Relaxed structures from a DFT study of an N dangling bond (backed by two Si) near the interface of Si3N4 on the polar faces of GaN

They can include metastable forms and reference structures, such as a clean host or a free molecule. Learned potentials proposed many of the starting structures, and made any amorphous part.

A reaction's end (Ga75H23N146Si50), relaxed in r2SCAN:
294
Lattice="11.4786 0 0 -0.4415 11.4701 0 -0.2932 -0.2245 23.9293" pbc="T T T"
H 7.249 10.304 0.025
N 10.162 1.232 0.453
N 0.034 6.63 0.548
N 9.186 4.404 0.692
N 1.688 0.434 0.844
N 6.996 1.966 0.8
N 3.843 2.715 0.844
N 0.764 3.567 0.845
N 6.133 4.981 0.769
N 2.169 8.858 0.832
N 10.541 9.637 0.784
N 4.304 11.091 0.787
N 3.06 5.777 0.866
N 8.306 7.356 0.929
N 5.266 8.079 0.895
N 7.42 10.405 1.015
Ga 8.74 2.499 1.257
Ga 10.137 7.841 1.349
Ga 9.235 10.973 1.321
Ga 6.531 0.274 1.45
Ga 0.406 1.68 1.364
Ga 5.695 3.172 1.413
Ga 10.953 4.877 1.424
Ga 4.754 6.263 1.415
Ga 1.786 7.03 1.366
Ga 0.844 10.184 1.387
Ga 3.375 0.903 1.458
Ga 2.586 4.087 1.468
Ga 7.847 5.561 1.462
Ga 3.919 9.338 1.494
Ga 7 8.616 1.559
N 0.358 1.743 3.34
N 8.799 2.506 3.273
N 10.97 4.834 3.343
N 10.108 7.849 3.311
N 9.223 10.939 3.3
N 6.535 0.198 3.403
N 3.476 0.95 3.407
N 5.657 3.262 3.372
N 2.573 4.004 3.41
N 7.877 5.551 3.381
N 4.817 6.318 3.385
N 1.695 7.091 3.352
N 3.912 9.365 3.413
N 0.817 10.125 3.361
N 7.004 8.614 3.463
Ga 1.684 0.451 3.989
Ga 10.094 1.238 3.993
Ga 7.015 1.997 3.962
Ga 3.903 2.736 4.03
Ga 0.806 3.511 3.999
Ga 9.213 4.269 3.984
Ga 6.104 5.032 4.021
Ga 3.027 5.809 3.984
Ga -0.049 6.605 4.017
Ga 8.354 7.337 4.016
Ga 2.124 8.864 4.021
Ga 10.534 9.649 3.976
Ga 7.458 10.429 4.007
Ga 5.231 8.085 4.058
Ga 4.346 11.159 4.057
N 7.01 1.989 5.932
N 9.217 4.277 5.934
N 3.024 5.808 5.948
N 10.532 9.65 5.935
N 1.69 0.459 5.961
N 10.096 1.226 5.957
N 3.905 2.745 5.979
N 0.812 3.512 5.955
N 6.117 5.035 5.962
N -0.063 6.585 5.963
N 8.346 7.347 5.957
N 5.229 8.097 5.991
N 2.132 8.878 5.97
N 7.457 10.416 5.958
N 4.345 11.161 6
Ga 6.563 0.211 6.598
Ga 3.448 0.968 6.622
Ga 0.383 1.733 6.624
Ga 8.766 2.494 6.586
Ga 5.676 3.246 6.592
Ga 2.58 4.026 6.6
Ga 10.983 4.791 6.59
Ga 7.887 5.556 6.563
Ga 4.786 6.302 6.6
Ga 1.715 7.088 6.593
Ga 10.106 7.881 6.6
Ga 7.006 8.627 6.576
Ga 3.897 9.373 6.612
Ga 0.812 10.153 6.622
Ga 9.219 10.913 6.609
N 8.762 2.499 8.538
N 5.67 3.24 8.543
N 10.996 4.794 8.541
N 7.883 5.569 8.499
N 4.791 6.291 8.546
N 1.722 7.093 8.535
N 10.112 7.909 8.548
N 6.999 8.629 8.518
N 6.551 0.197 8.559
N 3.448 0.97 8.577
N 0.393 1.73 8.597
N 2.581 4.022 8.558
N 3.895 9.359 8.551
N 0.821 10.152 8.594
N 9.218 10.911 8.569
Ga 9.209 4.304 9.124
Ga -0.05 6.606 9.135
Ga 8.338 7.358 9.119
Ga 5.237 8.085 9.142
Ga 10.09 1.229 9.193
Ga 6.996 1.981 9.187
Ga 3.901 2.754 9.215
Ga 0.837 3.516 9.239
Ga 6.131 5.021 9.156
Ga 3.017 5.804 9.199
Ga 2.138 8.862 9.224
Ga 7.447 10.398 9.185
Ga 4.321 11.143 9.172
Ga 1.711 0.446 9.286
Ga 10.55 9.682 9.284
N 9.203 4.345 11.047
N 8.349 7.382 11.033
N 10.068 1.244 11.133
N 6.144 4.988 11.106
N 3.009 5.805 11.145
N -0.054 6.643 11.052
N 5.249 8.049 11.078
N 4.28 11.096 11.107
N 6.996 1.961 11.156
N 3.9 2.761 11.171
N 0.832 3.529 11.235
N 2.15 8.837 11.181
N 7.435 10.393 11.151
N 1.725 0.432 11.273
N 10.559 9.746 11.317
Ga 10.968 4.873 11.641
Ga 6.482 0.152 11.707
Ga 8.778 2.568 11.69
Ga 7.874 5.628 11.708
Ga 4.8 6.253 11.709
Ga 10.095 7.901 11.732
Ga 7.001 8.589 11.704
Ga 5.673 3.222 11.777
Ga 1.679 7.054 11.817
Ga 3.936 9.285 11.753
Ga 3.501 0.969 11.855
Ga 0.353 1.716 11.852
Ga 2.606 4.056 11.922
Ga 9.131 11.001 11.865
Ga 0.932 10.106 12.014
H 3.823 1.134 13.446
H 0.207 1.521 13.389
N 6.095 -0.044 13.533
N 8.952 2.953 13.541
N 10.806 5.206 13.567
N 8.086 5.778 13.621
N 5.015 6.096 13.607
N 9.999 7.823 13.63
N 6.984 8.281 13.595
N 1.405 7.127 13.739
N 4.059 8.677 13.745
N 2.951 4.272 13.795
N 9.026 -0.016 13.923
N 5.574 3.129 13.858
H -0.009 4.537 13.991
N 1.564 9.814 13.963
H 6.545 3.367 14.093
Si 9.165 4.58 14.059
Si 8.403 7.418 14.148
H 4.267 9.615 14.124
Si 5.496 7.606 14.198
Si -0.215 6.838 14.264
H 0.442 2.651 14.446
Si 4.556 4.64 14.357
Si 5.565 1.298 14.541
Si 2.384 8.335 14.483
H 9.322 10.957 14.474
Si 6.954 11.157 14.606
Si 8.83 1.705 14.688
N 0.546 3.396 15.141
N 7.242 1.358 15.24
Si 2.167 3.901 15.258
Si 0.88 10.588 15.256
N 1.501 0.795 15.507
N 9.25 4.365 15.717
N 10.655 10.633 15.684
N 3.34 2.722 15.84
N 4.635 0.429 15.883
N 10.084 1.836 15.902
N 5.692 7.639 15.91
N 8.467 7.85 15.858
N 6.588 10.165 15.926
N -0.384 6.79 16.015
N 4.699 4.809 16.094
Si 10.617 3.461 16.167
N 2.802 8.037 16.172
Si -0.122 0.797 16.285
Si 3.002 1.16 16.281
H 9.053 5.131 16.344
N 1.948 5.253 16.387
Si 7.037 8.58 16.445
Si 9.804 7.577 16.901
Si 4.372 7.919 16.904
N 1.279 10.018 16.899
Si 5.263 10.852 16.912
Si 4.489 3.32 16.983
H 6.287 1.976 17.063
H 8.043 2.623 17.101
Si 3.437 5.387 17.204
Si 0.5 5.748 17.152
Si -0.373 10.19 17.305
H 7.807 3.175 17.529
N 4.245 9.568 17.535
N 11.075 4.195 17.619
Si 2.506 9.161 17.605
N 5.575 2.277 17.727
N 2.569 1.339 17.931
H 6.826 6.013 17.852
N 10.296 8.907 17.947
N -0.157 0.308 18.009
N 9.404 6.425 18.094
N 4.061 6.687 18.103
N 6.846 0.11 18.173
N 3.463 3.995 18.202
N 7.087 8.76 18.157
H 2.003 0.606 18.331
N 0.613 6.746 18.587
H 8.777 2.137 18.71
Si 7.94 5.982 18.815
Si 2.655 2.714 18.945
Si 7.37 10.355 18.885
Si 10.09 3.874 19.079
Si 5.892 1.249 19.159
N 9.673 2.2 19.185
N 2.111 8.843 19.342
Si 10.374 0.67 19.445
N 8.383 4.431 19.384
Si 10.577 6.508 19.376
N 8.978 10.663 19.518
Si 6.503 8.12 19.724
Si 10.109 9.286 19.652
Si 4.28 6.269 19.828
Si 1.61 7.26 19.946
N 4.97 -0.083 19.965
N 1.29 3.013 19.983
N 3.806 2.291 20.127
N 10.951 4.98 20.085
N 5.431 4.894 20.166
N 2.571 5.853 20.282
N 7.499 6.859 20.257
N 9.903 7.76 20.325
N 4.895 7.915 20.276
N 6.639 9.749 20.323
N 6.399 2.467 20.354
N 2.141 0.309 20.522
Si 7.124 4.024 20.452
Si 1.138 4.646 20.627
N -0.026 9.878 20.601
Si 1.719 10.053 20.593
Si 3.773 0.732 20.806
Si 4.894 3.361 20.751
Si 4.778 9.725 20.814
Si 1.132 1.585 21.076
H -0.386 10.685 21.129
N 10.999 0.91 21.167
Si 8.697 7.366 21.478
H 0.168 8.226 21.526
N 0.709 7.362 21.568
N 3.136 9.863 21.691
Si 7.262 10.089 21.923
N 8.364 0.279 22.159
N 7.365 4.287 22.187
N 0.781 4.825 22.335
N 8.209 8.742 22.327
N 4.521 3.629 22.413
N 9.549 6.019 22.369
N 5.531 10.136 22.413
H 7.565 0.817 22.517
N 4.081 0.932 22.481
Si 9.807 1.251 22.513
N 10.126 3.028 22.528
N 1.681 2.296 22.552
H 5.5 6.112 22.565
Si -0.159 6.233 22.654
Si 8.973 4.389 22.844
Si 5.788 4.715 22.949
Si 4.052 10.819 22.967
Si 3.434 2.401 23.053
Si 0.385 3.348 23.053
H 1.936 8.632 23.739
H 10.175 9.397 23.692
H 7.958 7.286 23.847
H 5.011 7.911 23.804

A reaction's end (Ga75H23N146Si50), relaxed in HSE06:
294
Lattice="11.4786 0 0 -0.4415 11.4701 0 -0.2932 -0.2245 23.9293" pbc="T T T"
H 7.25 10.3 0.026
N 10.163 1.232 0.453
N 0.031 6.631 0.541
N 9.186 4.405 0.688
N 6.997 1.965 0.819
N 3.844 2.715 0.841
N 0.764 3.567 0.841
N 6.133 4.981 0.765
N 2.168 8.858 0.839
N 10.54 9.637 0.793
N 4.306 11.088 0.781
N 1.688 0.433 0.863
N 3.058 5.777 0.886
N 8.307 7.358 0.93
N 5.267 8.079 0.902
N 7.42 10.402 1.014
Ga 8.742 2.5 1.258
Ga 9.233 10.972 1.324
Ga 0.406 1.682 1.365
Ga 5.694 3.173 1.413
Ga 10.954 4.877 1.418
Ga 4.755 6.262 1.419
Ga 1.782 7.03 1.368
Ga 10.136 7.841 1.353
Ga 0.842 10.183 1.396
Ga 6.532 0.27 1.452
Ga 3.379 0.902 1.456
Ga 2.585 4.083 1.469
Ga 7.848 5.562 1.458
Ga 3.918 9.338 1.497
Ga 7.001 8.615 1.564
N 0.356 1.743 3.342
N 8.8 2.506 3.274
N 10.969 4.834 3.339
N 10.108 7.847 3.315
N 9.222 10.939 3.303
N 6.535 0.195 3.405
N 3.478 0.948 3.407
N 5.656 3.262 3.373
N 2.572 4.001 3.411
N 7.877 5.55 3.38
N 4.818 6.317 3.389
N 1.692 7.091 3.354
N 3.911 9.364 3.416
N 0.816 10.123 3.368
N 7.005 8.613 3.468
Ga 1.684 0.452 3.986
Ga 10.093 1.238 3.995
Ga 7.014 1.996 3.958
Ga 3.903 2.734 4.03
Ga 0.804 3.511 3.999
Ga 9.213 4.269 3.983
Ga 6.105 5.03 4.022
Ga 3.026 5.807 3.98
Ga -0.05 6.602 4.018
Ga 8.353 7.335 4.018
Ga 2.123 8.862 4.024
Ga 10.532 9.647 3.979
Ga 7.458 10.428 4.01
Ga 5.231 8.084 4.06
Ga 4.346 11.158 4.059
N 7.009 1.987 5.931
N 9.217 4.276 5.934
N 3.024 5.806 5.947
N 10.53 9.648 5.938
N 1.69 0.458 5.96
N 10.094 1.224 5.958
N 3.904 2.743 5.979
N 0.811 3.511 5.955
N 6.117 5.033 5.963
N -0.064 6.583 5.964
N 8.345 7.344 5.959
N 5.228 8.095 5.993
N 2.132 8.875 5.972
N 7.456 10.414 5.961
N 4.345 11.159 6.001
Ga 6.562 0.209 6.598
Ga 3.448 0.965 6.621
Ga 0.382 1.732 6.622
Ga 8.764 2.493 6.585
Ga 5.676 3.244 6.591
Ga 2.579 4.025 6.598
Ga 10.982 4.789 6.59
Ga 7.886 5.553 6.564
Ga 4.785 6.3 6.599
Ga 1.715 7.085 6.593
Ga 10.104 7.878 6.601
Ga 7.005 8.624 6.577
Ga 3.896 9.37 6.613
Ga 0.811 10.152 6.62
Ga 9.218 10.911 6.611
N 8.76 2.497 8.537
N 5.669 3.237 8.542
N 10.995 4.792 8.542
N 7.881 5.566 8.501
N 4.79 6.288 8.546
N 1.72 7.089 8.535
N 10.11 7.905 8.55
N 6.997 8.627 8.521
N 6.55 0.194 8.56
N 3.448 0.966 8.576
N 0.392 1.728 8.594
N 2.58 4.02 8.556
N 3.894 9.356 8.552
N 0.819 10.148 8.591
N 9.216 10.908 8.571
Ga 9.207 4.301 9.124
Ga -0.052 6.603 9.135
Ga 8.336 7.355 9.12
Ga 5.236 8.081 9.142
Ga 10.089 1.228 9.19
Ga 6.994 1.979 9.186
Ga 3.9 2.751 9.213
Ga 0.837 3.514 9.236
Ga 6.129 5.017 9.156
Ga 3.016 5.801 9.199
Ga 2.136 8.859 9.222
Ga 7.445 10.396 9.187
Ga 4.321 11.14 9.173
Ga 1.709 0.442 9.28
Ga 10.548 9.679 9.283
N 9.202 4.341 11.048
N 8.346 7.378 11.034
N 10.066 1.242 11.13
N 6.143 4.982 11.107
N 3.007 5.804 11.145
N -0.057 6.639 11.054
N 5.248 8.043 11.08
N 4.282 11.089 11.109
N 6.994 1.96 11.155
N 3.899 2.757 11.169
N 0.833 3.528 11.23
N 2.148 8.833 11.179
N 7.432 10.391 11.156
N 1.722 0.427 11.264
N 10.556 9.741 11.316
Ga 10.967 4.869 11.64
Ga 6.48 0.153 11.711
Ga 8.776 2.564 11.689
Ga 7.873 5.623 11.708
Ga 4.8 6.247 11.711
Ga 10.092 7.896 11.732
Ga 6.999 8.584 11.706
Ga 3.934 9.278 11.749
Ga 0.354 1.713 11.842
Ga 5.669 3.216 11.774
Ga 1.676 7.053 11.816
Ga 3.497 0.962 11.852
Ga 2.607 4.053 11.919
Ga 9.13 10.999 11.858
Ga 0.93 10.104 12.008
H 3.782 1.121 13.443
H 0.212 1.518 13.385
N 6.101 -0.019 13.541
N 8.953 2.95 13.54
N 10.809 5.2 13.568
N 8.089 5.771 13.62
N 5.018 6.085 13.608
N 9.993 7.813 13.63
N 6.98 8.27 13.597
N 1.397 7.131 13.738
N 4.055 8.669 13.743
N 2.948 4.274 13.796
N 9.026 -0.01 13.929
N 5.571 3.12 13.868
H -0.011 4.534 13.996
N 1.561 9.812 13.963
H 6.54 3.366 14.095
Si 9.17 4.576 14.056
Si 8.399 7.408 14.149
H 4.266 9.603 14.125
Si 5.492 7.597 14.197
Si -0.22 6.833 14.262
Si 4.55 4.633 14.362
H 0.453 2.647 14.459
Si 2.38 8.336 14.482
H 9.322 10.966 14.48
Si 5.586 1.314 14.56
Si 6.957 11.168 14.612
Si 8.84 1.707 14.692
N 0.553 3.396 15.147
N 7.253 1.363 15.254
Si 2.17 3.909 15.264
Si 0.886 10.589 15.258
N 1.509 0.795 15.513
N 9.251 4.359 15.714
N 10.663 10.641 15.683
N 3.343 2.731 15.841
N 4.644 0.447 15.886
N 10.096 1.839 15.902
N 5.69 7.641 15.908
N 8.463 7.846 15.858
N 6.587 10.169 15.925
N -0.391 6.786 16.013
N 4.689 4.812 16.098
Si 10.622 3.463 16.166
N 2.802 8.038 16.172
Si -0.11 0.799 16.285
Si 3.009 1.168 16.282
H 9.059 5.127 16.338
N 1.942 5.255 16.395
Si 7.034 8.582 16.439
Si 9.802 7.575 16.899
Si 4.373 7.924 16.902
N 1.28 10.018 16.897
Si 5.265 10.859 16.912
Si 4.484 3.325 16.988
H 6.287 1.978 17.069
H 8.047 2.623 17.1
Si 3.431 5.391 17.207
Si 0.488 5.749 17.153
Si -0.371 10.192 17.302
H 7.807 3.164 17.544
N 4.241 9.573 17.523
N 11.07 4.204 17.618
Si 2.507 9.159 17.599
N 5.572 2.281 17.727
N 2.569 1.349 17.928
H 6.824 6.026 17.857
N 10.295 8.908 17.94
N -0.153 0.307 18.007
N 9.406 6.425 18.095
N 4.058 6.694 18.102
N 6.833 0.114 18.174
N 3.466 4.002 18.209
N 7.082 8.766 18.153
H 2.002 0.617 18.326
N 0.609 6.749 18.583
H 8.793 2.144 18.697
Si 7.942 5.988 18.816
Si 2.662 2.716 18.949
Si 7.364 10.36 18.879
Si 10.09 3.883 19.076
Si 5.879 1.258 19.16
N 9.684 2.207 19.179
N 2.113 8.843 19.335
Si 10.378 0.674 19.443
N 8.383 4.436 19.384
Si 10.577 6.513 19.377
N 8.976 10.669 19.506
Si 10.105 9.292 19.64
Si 6.502 8.124 19.719
Si 4.279 6.273 19.824
Si 1.607 7.262 19.937
N 4.972 -0.082 19.965
N 1.299 3.022 19.986
N 3.816 2.283 20.123
N 10.954 4.985 20.083
N 5.43 4.899 20.175
N 6.398 2.477 20.349
N 2.569 5.858 20.277
N 7.498 6.862 20.255
N 9.898 7.768 20.321
N 4.896 7.921 20.269
N 6.639 9.752 20.319
N 2.139 0.313 20.514
Si 7.118 4.037 20.451
Si 1.14 4.655 20.625
N -0.025 9.883 20.583
Si 1.721 10.056 20.579
Si 3.771 0.724 20.809
Si 4.897 3.36 20.752
Si 4.781 9.731 20.807
Si 1.135 1.592 21.072
H -0.382 10.688 21.111
N 11.002 0.914 21.165
N 0.698 7.358 21.549
Si 8.694 7.369 21.473
H 0.152 8.217 21.498
N 3.14 9.877 21.676
Si 7.264 10.088 21.917
N 8.373 0.273 22.162
N 7.365 4.29 22.185
N 0.78 4.827 22.332
N 8.202 8.739 22.325
N 4.522 3.624 22.412
N 9.546 6.02 22.363
N 5.532 10.139 22.405
H 7.572 0.814 22.502
N 4.076 0.931 22.481
Si 9.812 1.25 22.516
N 10.127 3.027 22.53
N 1.682 2.299 22.55
H 5.492 6.108 22.564
Si -0.166 6.23 22.645
Si 8.973 4.39 22.842
Si 5.787 4.712 22.944
Si 3.432 2.401 23.05
Si 0.383 3.349 23.049
Si 4.055 10.821 22.96
H 1.931 8.636 23.748
H 10.176 9.397 23.704
H 5.014 7.909 23.814
H 7.963 7.293 23.851

A reaction's end (Ga75H23N146Si50), relaxed in HSE06:
294
Lattice="11.4786 0 0 -0.4415 11.4701 0 -0.2932 -0.2245 23.9293" pbc="T T T"
H 7.251 10.3 0.026
N 10.163 1.232 0.453
N 0.031 6.631 0.542
N 9.187 4.405 0.688
N 6.998 1.966 0.82
N 3.845 2.716 0.841
N 0.765 3.567 0.841
N 6.133 4.981 0.765
N 2.169 8.858 0.839
N 10.541 9.637 0.793
N 4.307 11.088 0.781
N 1.689 0.434 0.864
N 3.059 5.777 0.886
N 8.308 7.358 0.931
N 5.268 8.079 0.902
N 7.42 10.403 1.014
Ga 8.742 2.5 1.258
Ga 9.233 10.973 1.324
Ga 0.407 1.682 1.366
Ga 5.695 3.173 1.413
Ga 10.954 4.877 1.418
Ga 4.756 6.262 1.419
Ga 1.783 7.031 1.368
Ga 10.137 7.841 1.353
Ga 0.843 10.183 1.396
Ga 6.533 0.271 1.452
Ga 3.379 0.903 1.456
Ga 2.586 4.084 1.469
Ga 7.848 5.562 1.459
Ga 3.919 9.338 1.497
Ga 7.002 8.615 1.565
N 0.357 1.744 3.342
N 8.801 2.506 3.275
N 10.97 4.834 3.339
N 10.108 7.847 3.315
N 9.222 10.939 3.303
N 6.536 0.196 3.405
N 3.479 0.949 3.407
N 5.657 3.262 3.373
N 2.572 4.001 3.411
N 7.878 5.55 3.38
N 4.819 6.318 3.389
N 1.693 7.091 3.355
N 3.912 9.365 3.416
N 0.817 10.123 3.369
N 7.005 8.613 3.468
Ga 1.685 0.452 3.987
Ga 10.094 1.238 3.995
Ga 7.015 1.997 3.958
Ga 3.904 2.735 4.03
Ga 0.805 3.511 4
Ga 9.214 4.269 3.983
Ga 6.105 5.031 4.022
Ga 3.026 5.807 3.981
Ga -0.05 6.602 4.018
Ga 8.354 7.335 4.019
Ga 2.124 8.862 4.025
Ga 10.533 9.647 3.98
Ga 7.458 10.428 4.011
Ga 5.232 8.084 4.06
Ga 4.347 11.158 4.059
N 7.01 1.987 5.931
N 9.217 4.276 5.935
N 3.024 5.806 5.947
N 10.531 9.648 5.939
N 1.69 0.458 5.961
N 10.095 1.224 5.958
N 3.905 2.743 5.98
N 0.811 3.511 5.955
N 6.118 5.033 5.964
N -0.064 6.583 5.964
N 8.345 7.344 5.959
N 5.229 8.096 5.994
N 2.133 8.876 5.972
N 7.456 10.414 5.962
N 4.345 11.159 6.002
Ga 6.562 0.209 6.599
Ga 3.448 0.966 6.621
Ga 0.383 1.732 6.622
Ga 8.765 2.493 6.585
Ga 5.676 3.244 6.591
Ga 2.58 4.025 6.598
Ga 10.982 4.79 6.591
Ga 7.886 5.553 6.565
Ga 4.786 6.3 6.6
Ga 1.715 7.085 6.594
Ga 10.105 7.878 6.601
Ga 7.006 8.625 6.578
Ga 3.897 9.371 6.613
Ga 0.811 10.152 6.62
Ga 9.218 10.911 6.611
N 8.761 2.497 8.538
N 5.67 3.237 8.543
N 10.995 4.792 8.542
N 7.882 5.566 8.502
N 4.79 6.289 8.547
N 1.72 7.089 8.535
N 6.998 8.627 8.521
N 6.551 0.195 8.561
N 3.449 0.967 8.577
N 0.392 1.728 8.595
N 2.581 4.02 8.557
N 10.111 7.905 8.55
N 3.895 9.356 8.553
N 0.819 10.149 8.592
N 9.217 10.909 8.571
Ga 9.208 4.301 9.125
Ga -0.051 6.603 9.136
Ga 8.336 7.355 9.12
Ga 5.236 8.081 9.143
Ga 10.089 1.228 9.191
Ga 6.995 1.979 9.187
Ga 3.9 2.751 9.213
Ga 0.837 3.515 9.236
Ga 6.13 5.017 9.157
Ga 3.016 5.801 9.2
Ga 2.136 8.86 9.222
Ga 7.446 10.396 9.187
Ga 4.322 11.14 9.174
Ga 1.71 0.442 9.281
Ga 10.549 9.679 9.283
N 9.203 4.341 11.048
N 8.346 7.378 11.035
N 10.066 1.242 11.131
N 6.143 4.982 11.108
N 3.008 5.804 11.146
N -0.056 6.639 11.054
N 5.248 8.043 11.08
N 4.282 11.089 11.109
N 6.995 1.96 11.155
N 3.899 2.757 11.169
N 0.833 3.528 11.231
N 2.148 8.834 11.18
N 7.433 10.391 11.156
N 1.722 0.427 11.264
N 10.557 9.741 11.317
Ga 10.968 4.869 11.641
Ga 6.48 0.153 11.711
Ga 8.777 2.565 11.69
Ga 7.874 5.623 11.709
Ga 4.8 6.247 11.711
Ga 10.092 7.896 11.733
Ga 7 8.584 11.707
Ga 3.934 9.279 11.749
Ga 0.355 1.713 11.843
Ga 5.669 3.217 11.775
Ga 1.676 7.053 11.817
Ga 3.497 0.962 11.853
Ga 2.607 4.053 11.919
Ga 9.13 10.999 11.858
Ga 0.931 10.104 12.008
H 3.781 1.12 13.443
H 0.212 1.518 13.386
N 6.101 -0.018 13.541
N 8.954 2.95 13.541
N 10.809 5.201 13.569
N 8.089 5.771 13.62
N 5.018 6.085 13.609
N 9.993 7.813 13.63
N 6.98 8.27 13.597
N 1.398 7.131 13.739
N 4.056 8.669 13.744
N 2.948 4.275 13.797
N 9.027 -0.01 13.93
N 5.571 3.12 13.869
H -0.01 4.535 13.997
N 1.561 9.813 13.963
H 6.54 3.366 14.096
Si 9.17 4.576 14.057
Si 8.399 7.408 14.15
H 4.267 9.603 14.125
Si 5.493 7.597 14.197
Si -0.22 6.834 14.263
Si 4.55 4.633 14.363
H 0.453 2.648 14.46
Si 2.38 8.336 14.483
H 9.322 10.966 14.481
Si 5.587 1.314 14.561
Si 6.957 11.168 14.613
Si 8.841 1.707 14.692
N 0.553 3.396 15.148
N 7.254 1.363 15.255
Si 2.17 3.91 15.265
Si 0.887 10.59 15.258
N 1.51 0.795 15.513
N 9.251 4.359 15.715
N 10.664 10.641 15.683
N 3.343 2.731 15.841
N 4.645 0.447 15.887
N 10.097 1.839 15.902
N 5.69 7.641 15.908
N 8.464 7.846 15.859
N 6.588 10.169 15.925
N -0.391 6.786 16.013
N 4.69 4.813 16.098
Si 10.622 3.464 16.166
N 2.802 8.038 16.172
Si -0.109 0.799 16.286
Si 3.01 1.169 16.282
H 9.06 5.127 16.339
N 1.942 5.255 16.395
Si 7.035 8.582 16.439
Si 9.803 7.576 16.899
Si 4.373 7.924 16.902
N 1.28 10.019 16.897
Si 5.266 10.859 16.912
Si 4.485 3.325 16.989
H 6.287 1.978 17.069
H 8.05 2.613 17.102
Si 3.432 5.392 17.207
Si 0.489 5.749 17.154
Si -0.371 10.192 17.302
H 7.812 3.159 17.541
N 4.242 9.573 17.523
N 11.07 4.204 17.619
Si 2.507 9.159 17.599
N 5.573 2.282 17.728
N 2.569 1.35 17.928
H 6.825 6.026 17.857
N 10.296 8.908 17.94
N -0.153 0.307 18.008
N 9.407 6.425 18.095
N 4.058 6.694 18.103
N 6.834 0.114 18.174
N 3.467 4.002 18.21
N 7.083 8.766 18.154
H 2.001 0.618 18.326
N 0.61 6.749 18.584
H 8.794 2.145 18.698
Si 7.943 5.988 18.816
Si 2.663 2.717 18.949
Si 7.365 10.36 18.879
Si 10.091 3.884 19.076
Si 5.88 1.258 19.16
N 9.685 2.207 19.181
N 2.114 8.843 19.336
Si 10.379 0.674 19.444
N 8.384 4.436 19.383
Si 10.578 6.514 19.378
N 8.977 10.669 19.507
Si 10.106 9.292 19.64
Si 6.503 8.124 19.719
Si 4.279 6.274 19.824
Si 1.607 7.262 19.938
N 4.973 -0.082 19.965
N 1.3 3.022 19.986
N 3.817 2.283 20.123
N 10.955 4.985 20.084
N 5.431 4.899 20.175
N 6.398 2.477 20.35
N 2.569 5.859 20.278
N 7.499 6.862 20.255
N 9.898 7.769 20.322
N 4.897 7.921 20.27
N 6.64 9.752 20.319
N 2.14 0.313 20.515
Si 7.119 4.037 20.451
Si 1.141 4.656 20.625
N -0.024 9.883 20.583
Si 1.721 10.057 20.579
Si 3.772 0.724 20.809
Si 4.897 3.36 20.752
Si 4.782 9.732 20.807
Si 1.136 1.592 21.072
H -0.381 10.688 21.111
N 11.003 0.914 21.166
N 0.698 7.358 21.55
Si 8.694 7.369 21.473
H 0.153 8.217 21.499
N 3.14 9.878 21.676
Si 7.265 10.088 21.917
N 8.374 0.273 22.162
N 7.365 4.29 22.185
N 0.781 4.827 22.332
N 8.203 8.739 22.325
N 4.523 3.625 22.413
N 9.547 6.02 22.363
N 5.533 10.139 22.405
H 7.572 0.815 22.502
N 4.077 0.931 22.481
Si 9.813 1.25 22.516
N 10.128 3.027 22.531
N 1.683 2.299 22.55
H 5.493 6.109 22.564
Si -0.165 6.23 22.645
Si 8.974 4.39 22.843
Si 5.788 4.712 22.944
Si 3.433 2.401 23.05
Si 0.384 3.349 23.049
Si 4.056 10.821 22.96
H 1.932 8.636 23.749
H 10.177 9.398 23.704
H 5.015 7.909 23.814
H 7.964 7.293 23.851
